Relaxed structures from a DFT study of the bcc Ta(110) / fcc Cu(111) junction

They can include metastable forms and reference structures, such as a clean host or a free molecule. Learned potentials proposed many of the starting structures, and made any amorphous part.

The stack (Cu70Ta50), relaxed in r2SCAN under constraints:
120
Lattice="8.6723 0 0 -2.3668 8.9219 0 0 0 34" pbc="T T F"
Ta 1.616 0.446 6.5
Ta 4.848 1.338 6.5
Ta -0.592 2.23 6.5
Ta 2.641 3.123 6.5
Ta 5.873 4.015 6.5
Ta 0.433 4.907 6.5
Ta 3.665 5.799 6.5
Ta -1.775 6.691 6.5
Ta 1.457 7.584 6.5
Ta 4.689 8.476 6.5
Ta 0 0 8.833
Ta 3.232 0.892 8.833
Ta 6.465 1.784 8.833
Ta 1.024 2.677 8.833
Ta 4.257 3.569 8.833
Ta -1.183 4.461 8.833
Ta 2.049 5.353 8.833
Ta 5.281 6.245 8.833
Ta -0.159 7.138 8.833
Ta 3.073 8.03 8.833
Ta 4.863 1.32 11.147
Ta 2.65 3.134 11.124
Ta 0.423 4.904 11.141
Ta 6.878 6.684 11.106
Ta 1.613 0.446 11.162
Ta 8.077 2.231 11.152
Ta 5.866 4.003 11.175
Ta 3.675 5.819 11.171
Ta 1.472 7.577 11.172
Ta 4.689 8.484 11.181
Ta 1.04 2.701 13.444
Ta 2.034 5.367 13.428
Ta -0.196 7.121 13.411
Ta 3.258 0.916 13.454
Ta 6.465 1.766 13.534
Ta 4.237 3.548 13.459
Ta -1.167 4.491 13.455
Ta 5.301 6.266 13.485
Ta 3.104 8.044 13.545
Ta 6.302 8.892 13.463
Cu 1.345 7.574 15.525
Ta 1.677 0.473 15.64
Ta 5.878 4.017 15.636
Cu 3.578 5.786 15.577
Cu -0.42 2.396 15.684
Ta 0.481 4.989 15.733
Ta 4.717 1.343 15.84
Ta 2.618 3.143 15.763
Ta -1.659 6.723 15.826
Ta 4.832 8.554 15.828
Cu 2.669 7.345 17.501
Cu 6.754 1.966 17.61
Cu 4.888 6.105 17.644
Ta 0.354 0.895 17.918
Cu 2.561 4.962 17.858
Cu 0.394 8.465 17.89
Cu 0.744 3.414 17.987
Ta 4.66 3.52 17.986
Ta 7.168 4.602 17.96
Cu 2.715 1.907 18.105
Cu 0.491 6.167 18.088
Cu -1.78 7.278 18.343
Cu 4.868 0.702 18.369
Cu 4.602 8.408 18.429
Cu 3.394 6.057 19.96
Cu 1.227 4.756 20.106
Cu 1.197 7.346 20.126
Cu 1.27 2.194 20.185
Cu 5.63 2.231 20.177
Cu -0.883 3.395 20.175
Cu 3.368 3.493 20.232
Cu 5.576 4.78 20.172
Cu -1.011 8.6 20.226
Cu 3.453 0.948 20.295
Cu 7.782 0.905 20.271
Cu -0.921 6.001 20.259
Cu 5.519 7.259 20.343
Cu 3.276 8.548 20.403
Cu 4.087 4.808 22.241
Cu 1.907 6.06 22.201
Cu 2.001 0.977 22.305
Cu 6.338 0.979 22.327
Cu -0.181 2.227 22.297
Cu 4.157 2.258 22.294
Cu 1.947 3.522 22.289
Cu 6.3 3.517 22.26
Cu -0.218 4.765 22.275
Cu 6.261 6.038 22.321
Cu -0.284 7.335 22.288
Cu 4.044 7.299 22.326
Cu 1.813 8.605 22.329
Cu 6.186 8.605 22.317
Cu 0.555 0.99 24.35
Cu 4.891 0.99 24.35
Cu 2.695 2.265 24.35
Cu 7.031 2.265 24.35
Cu 0.498 3.539 24.35
Cu 4.834 3.539 24.35
Cu 2.638 4.814 24.35
Cu 6.974 4.814 24.35
Cu 0.441 6.088 24.35
Cu 4.778 6.088 24.35
Cu -1.755 7.363 24.35
Cu 2.581 7.363 24.35
Cu 0.385 8.638 24.35
Cu 4.721 8.638 24.35
Cu 3.423 1.016 26.415
Cu 7.759 1.016 26.415
Cu 1.227 2.291 26.415
Cu 5.563 2.291 26.415
Cu 3.366 3.565 26.415
Cu 7.702 3.565 26.415
Cu 1.17 4.84 26.415
Cu 5.506 4.84 26.415
Cu -1.027 6.114 26.415
Cu 3.31 6.114 26.415
Cu 1.113 7.389 26.415
Cu 5.449 7.389 26.415
Cu -1.083 8.664 26.415
Cu 3.253 8.664 26.415

The stack (Cu70Ta50), relaxed in r2SCAN under constraints:
120
Lattice="8.6723 0 0 -2.3668 8.9219 0 0 0 34" pbc="T T F"
Ta 1.616 0.446 6.5
Ta 4.848 1.338 6.5
Ta -0.592 2.23 6.5
Ta 2.641 3.123 6.5
Ta 5.873 4.015 6.5
Ta 0.433 4.907 6.5
Ta 3.665 5.799 6.5
Ta -1.775 6.691 6.5
Ta 1.457 7.584 6.5
Ta 4.689 8.476 6.5
Ta 0 0 8.833
Ta 3.232 0.892 8.833
Ta 6.465 1.784 8.833
Ta 1.024 2.677 8.833
Ta 4.257 3.569 8.833
Ta -1.183 4.461 8.833
Ta 2.049 5.353 8.833
Ta 5.281 6.245 8.833
Ta -0.159 7.138 8.833
Ta 3.073 8.03 8.833
Ta 1.607 0.445 11.136
Ta 2.632 3.117 11.126
Ta 3.678 5.788 11.145
Ta 4.685 8.5 11.142
Ta 4.84 1.347 11.156
Ta -0.585 2.26 11.152
Ta 5.881 3.992 11.193
Ta 0.442 4.919 11.172
Ta 6.894 6.666 11.166
Ta 1.449 7.594 11.173
Ta 0.016 0.02 13.391
Ta 1.04 2.713 13.413
Ta 4.228 3.555 13.433
Ta 3.07 8.029 13.428
Ta 3.188 0.89 13.477
Ta 6.452 1.817 13.457
Ta -1.16 4.487 13.532
Ta 2.063 5.359 13.517
Ta 5.281 6.242 13.48
Ta -0.166 7.132 13.557
Cu -0.568 2.42 15.518
Cu 4.885 1.37 15.624
Cu 5.771 3.858 15.605
Ta 4.743 8.593 15.606
Ta 2.715 3.004 15.736
Ta 1.574 7.725 15.74
Ta 1.445 0.446 15.767
Ta 3.694 5.784 15.788
Ta 6.833 6.626 15.842
Ta 0.615 4.97 15.87
Cu 7.131 4.057 17.601
Ta 6.942 1.471 17.799
Ta 0.702 2.685 17.845
Cu 4.695 2.698 17.815
Cu 4.823 0.065 17.963
Cu 2.782 1.264 17.973
Cu 4.971 5.05 17.96
Ta 4.694 7.554 18.027
Cu 0.219 7.699 17.966
Cu 2.707 4.188 18.076
Cu 2.355 6.524 18.069
Cu -1.831 8.921 18.157
Cu 0.39 5.226 18.406
Cu 6.959 6.367 18.4
Cu 3.393 0.118 20.127
Cu 5.525 1.421 20.088
Cu 3.357 2.683 20.057
Cu 7.718 2.708 20.078
Cu 5.525 3.915 20.075
Cu 3.328 5.297 20.147
Cu 7.722 0.169 20.174
Cu 1.233 1.388 20.161
Cu 3.2 7.824 20.194
Cu 1.226 3.938 20.26
Cu 1.091 6.544 20.276
Cu 5.438 6.466 20.316
Cu -1.106 7.778 20.271
Cu -1.037 5.173 20.36
Cu 6.275 0.189 22.247
Cu 4.087 1.445 22.214
Cu -0.243 1.45 22.24
Cu 6.231 2.712 22.204
Cu 4.029 3.983 22.194
Cu 1.95 0.17 22.263
Cu 1.915 2.697 22.256
Cu -0.287 3.955 22.298
Cu 6.153 5.23 22.308
Cu 1.847 5.267 22.281
Cu -0.371 6.536 22.309
Cu 3.946 6.556 22.275
Cu 1.762 7.84 22.281
Cu 6.096 7.834 22.289
Cu 0.484 0.196 24.321
Cu 4.82 0.196 24.321
Cu 2.624 1.471 24.321
Cu 6.96 1.471 24.321
Cu 0.427 2.745 24.321
Cu 4.763 2.745 24.321
Cu 2.567 4.02 24.321
Cu 6.903 4.02 24.321
Cu 0.371 5.295 24.321
Cu 4.707 5.295 24.321
Cu 2.51 6.569 24.321
Cu 6.846 6.569 24.321
Cu 0.314 7.844 24.321
Cu 4.65 7.844 24.321
Cu 3.352 0.222 26.386
Cu 7.688 0.222 26.386
Cu 1.156 1.497 26.386
Cu 5.492 1.497 26.386
Cu 3.295 2.772 26.386
Cu 7.632 2.772 26.386
Cu 1.099 4.046 26.386
Cu 5.435 4.046 26.386
Cu -1.098 5.321 26.386
Cu 3.239 5.321 26.386
Cu 1.042 6.595 26.386
Cu 5.378 6.595 26.386
Cu -1.154 7.87 26.386
Cu 3.182 7.87 26.386

The stack (Cu70Ta50), relaxed in r2SCAN under constraints:
120
Lattice="8.6723 0 0 -2.3668 8.9219 0 0 0 34" pbc="T T F"
Ta 1.616 0.446 6.5
Ta 4.848 1.338 6.5
Ta -0.592 2.23 6.5
Ta 2.641 3.123 6.5
Ta 5.873 4.015 6.5
Ta 0.433 4.907 6.5
Ta 3.665 5.799 6.5
Ta -1.775 6.691 6.5
Ta 1.457 7.584 6.5
Ta 4.689 8.476 6.5
Ta 0 0 8.833
Ta 3.232 0.892 8.833
Ta 6.465 1.784 8.833
Ta 1.024 2.677 8.833
Ta 4.257 3.569 8.833
Ta -1.183 4.461 8.833
Ta 2.049 5.353 8.833
Ta 5.281 6.245 8.833
Ta -0.159 7.138 8.833
Ta 3.073 8.03 8.833
Ta 4.86 1.355 11.138
Ta 0.429 4.902 11.126
Ta 3.66 5.79 11.139
Ta 4.671 8.463 11.137
Ta 1.616 0.453 11.158
Ta 8.081 2.221 11.154
Ta 2.641 3.117 11.179
Ta 5.885 4.023 11.18
Ta -1.779 6.703 11.164
Ta 1.452 7.596 11.166
Ta 2.054 5.349 13.424
Ta 3.034 8.04 13.42
Ta 6.284 8.906 13.399
Ta 3.235 0.913 13.469
Ta 6.502 1.791 13.487
Ta 0.995 2.663 13.485
Ta 4.269 3.568 13.508
Ta -1.176 4.466 13.522
Ta 5.304 6.228 13.534
Ta -0.132 7.135 13.486
Cu 1.455 0.438 15.487
Cu 4.996 1.423 15.556
Ta 4.657 8.259 15.585
Ta 2.771 3.03 15.698
Ta 0.479 4.87 15.702
Cu 3.489 5.729 15.659
Ta 5.834 4.151 15.823
Ta -1.595 6.731 15.794
Ta 1.446 7.758 15.79
Ta 8.061 2.155 15.892
Ta 6.162 0.696 17.75
Cu 1.879 0.611 17.912
Cu 3.941 1.949 17.918
Cu 3.995 4.423 17.927
Ta 1.796 5.841 17.89
Cu 3.99 7.043 17.923
Cu 6.108 8.343 17.931
Ta 1.589 3.177 18.024
Cu -0.641 4.485 18.018
Cu 6.021 5.802 18.08
Cu -0.457 7.043 18.13
Cu 6.102 3.169 18.234
Cu 1.635 8.398 18.297
Cu -0.408 1.813 18.499
Cu 4.549 5.768 20.123
Cu 4.544 8.341 20.083
Cu 4.696 0.723 20.223
Cu 2.486 1.891 20.179
Cu 4.581 3.219 20.168
Cu 2.448 4.488 20.203
Cu 6.744 4.508 20.235
Cu 0.261 5.747 20.168
Cu 6.715 7.025 20.17
Cu 2.428 7.061 20.223
Cu 0.186 8.288 20.24
Cu 0.406 0.589 20.296
Cu 6.787 1.941 20.334
Cu 0.27 3.253 20.319
Cu 5.243 7.062 22.231
Cu 3.218 0.673 22.294
Cu 7.559 0.668 22.298
Cu 1.028 1.953 22.298
Cu 5.335 1.978 22.309
Cu 3.153 3.228 22.268
Cu 7.488 3.251 22.33
Cu 0.977 4.524 22.303
Cu 5.285 4.518 22.259
Cu -1.229 5.784 22.276
Cu 3.121 5.788 22.278
Cu 0.931 7.045 22.274
Cu -1.274 8.3 22.305
Cu 3.065 8.352 22.268
Cu 1.763 0.709 24.343
Cu 6.1 0.709 24.343
Cu -0.433 1.984 24.343
Cu 3.903 1.984 24.343
Cu 1.707 3.258 24.343
Cu 6.043 3.258 24.343
Cu -0.49 4.533 24.343
Cu 3.846 4.533 24.343
Cu 1.65 5.808 24.343
Cu 5.986 5.808 24.343
Cu -0.547 7.082 24.343
Cu 3.79 7.082 24.343
Cu 1.593 8.357 24.343
Cu 5.929 8.357 24.343
Cu 0.295 0.735 26.408
Cu 4.632 0.735 26.408
Cu 2.435 2.01 26.408
Cu 6.771 2.01 26.408
Cu 0.239 3.285 26.408
Cu 4.575 3.285 26.408
Cu 2.378 4.559 26.408
Cu 6.714 4.559 26.408
Cu 0.182 5.834 26.408
Cu 4.518 5.834 26.408
Cu 2.322 7.108 26.408
Cu 6.658 7.108 26.408
Cu 0.125 8.383 26.408
Cu 4.461 8.383 26.408

One of the parted halves (Cu70), relaxed in r2SCAN with the first 28 atoms held:
70
Lattice="8.6723 0 0 -2.3668 8.9219 0 0 0 34" pbc="T T F"
Cu 0.484 0.196 24.321
Cu 4.82 0.196 24.321
Cu 2.624 1.471 24.321
Cu 6.96 1.471 24.321
Cu 0.427 2.745 24.321
Cu 4.763 2.745 24.321
Cu 2.567 4.02 24.321
Cu 6.903 4.02 24.321
Cu 0.371 5.295 24.321
Cu 4.707 5.295 24.321
Cu 2.51 6.569 24.321
Cu 6.846 6.569 24.321
Cu 0.314 7.844 24.321
Cu 4.65 7.844 24.321
Cu 3.352 0.222 26.386
Cu 7.688 0.222 26.386
Cu 1.156 1.497 26.386
Cu 5.492 1.497 26.386
Cu 3.295 2.772 26.386
Cu 7.632 2.772 26.386
Cu 1.099 4.046 26.386
Cu 5.435 4.046 26.386
Cu -1.098 5.321 26.386
Cu 3.239 5.321 26.386
Cu 1.042 6.595 26.386
Cu 5.378 6.595 26.386
Cu -1.154 7.87 26.386
Cu 3.182 7.87 26.386
Cu 0.559 0.124 18.161
Cu 4.894 0.123 18.161
Cu 2.698 1.398 18.162
Cu 7.034 1.397 18.16
Cu 0.501 2.673 18.161
Cu 4.839 2.672 18.16
Cu 2.642 3.946 18.159
Cu 6.978 3.947 18.16
Cu 0.445 5.222 18.16
Cu 4.781 5.221 18.159
Cu 2.585 6.496 18.159
Cu 6.921 6.496 18.16
Cu 0.388 7.771 18.161
Cu 4.725 7.771 18.159
Cu 3.425 0.143 20.205
Cu 7.76 0.143 20.204
Cu 1.227 1.418 20.205
Cu 5.564 1.417 20.205
Cu 3.368 2.692 20.204
Cu 7.703 2.693 20.204
Cu 1.171 3.967 20.204
Cu 5.507 3.967 20.204
Cu -1.026 5.242 20.204
Cu 3.311 5.241 20.204
Cu 1.114 6.516 20.204
Cu 5.451 6.516 20.204
Cu -1.082 7.791 20.204
Cu 3.254 7.79 20.204
Cu 1.954 0.17 22.263
Cu 6.29 0.169 22.263
Cu -0.243 1.445 22.263
Cu 4.093 1.444 22.263
Cu 1.897 2.719 22.263
Cu 6.233 2.719 22.263
Cu -0.299 3.993 22.262
Cu 4.037 3.994 22.263
Cu 1.841 5.268 22.263
Cu 6.177 5.268 22.263
Cu -0.356 6.543 22.263
Cu 3.98 6.543 22.263
Cu 1.784 7.817 22.263
Cu 6.119 7.817 22.263
